Relaxed crystal structures

TiMnH (P4/nmm), relaxed in r2SCAN:
{"group": "P4/nmm", "origin": 2, "cell": {"a": 2.916, "c": 7.576}, "sites": [["H", "2c", 0.25, 0.25, 0.8752], ["Ti", "2c", 0.25, 0.25, 0.1432], ["Mn", "2c", 0.25, 0.25, 0.6046]]}

TiMnH (R3), relaxed in r2SCAN:
{"group": "R3", "cell": {"a": 5.228, "c": 12.564}, "sites": [["Ti", "3a", 0, 0, 0], ["Ti", "3a", 0, 0, 0.3709], ["Ti", "3a", 0, 0, 0.612], ["Mn", "9b", 0.3316, 0.1692, 0.1707], ["H", "9b", 0.3771, 0.3236, 0.0401]]}

TiMnH (Pmma), relaxed in r2SCAN:
{"group": "Pmma", "cell": {"a": 4.514, "b": 2.986, "c": 4.608}, "sites": [["H", "2a", 0, 0, 0], ["Mn", "2e", 0.25, 0, 0.2984], ["Ti", "2f", 0.25, 0.5, 0.7592]]}

TiMnH (Pmma), relaxed in r2SCAN:
{"group": "Pmma", "cell": {"a": 9.148, "b": 2.909, "c": 4.79}, "sites": [["Mn", "2a", 0, 0, 0], ["Mn", "2e", 0.25, 0, 0.6466], ["Ti", "2d", 0, 0.5, 0.5], ["Ti", "2f", 0.25, 0.5, 0.1059], ["H", "4i", 0.1237, 0, 0.3221]]}

Ti2MnC2H (P4/nmm), relaxed in r2SCAN:
{"group": "P4/nmm", "origin": 2, "cell": {"a": 3.068, "c": 12.514}, "sites": [["H", "2a", 0.75, 0.25, 0], ["Mn", "2c", 0.25, 0.25, 0.0775], ["C", "2c", 0.25, 0.25, 0.2388], ["Ti", "2c", 0.25, 0.25, 0.7515], ["Ti", "2c", 0.25, 0.25, 0.4155], ["C", "2c", 0.25, 0.25, 0.587]]}

Ti4CrFeC4H2 (P4mm), relaxed in r2SCAN:
{"group": "P4mm", "cell": {"a": 3.057, "c": 12.269}, "sites": [["H", "2c", 0.5, 0, 0], ["Cr", "1a", 0, 0, 0.0852], ["C", "1a", 0, 0, 0.2472], ["Ti", "1b", 0.5, 0.5, 0.2563], ["Ti", "1a", 0, 0, 0.4267], ["C", "1b", 0.5, 0.5, 0.4248], ["C", "1a", 0, 0, 0.6021], ["Ti", "1b", 0.5, 0.5, 0.5996], ["Ti", "1a", 0, 0, 0.7708], ["C", "1b", 0.5, 0.5, 0.7787], ["Fe", "1b", 0.5, 0.5, 0.9338]]}

Ti4CrFeC4H2 (P4mm), relaxed in PBEsol:
{"group": "P4mm", "cell": {"a": 3.033, "c": 11.742}, "sites": [["H", "2c", 0.5, 0, 0], ["Cr", "1a", 0, 0, 0.0754], ["C", "1a", 0, 0, 0.237], ["Ti", "1b", 0.5, 0.5, 0.2454], ["Ti", "1a", 0, 0, 0.423], ["C", "1b", 0.5, 0.5, 0.4213], ["C", "1a", 0, 0, 0.6048], ["Ti", "1b", 0.5, 0.5, 0.6027], ["Ti", "1a", 0, 0, 0.7817], ["C", "1b", 0.5, 0.5, 0.7861], ["Fe", "1b", 0.5, 0.5, 0.945]]}
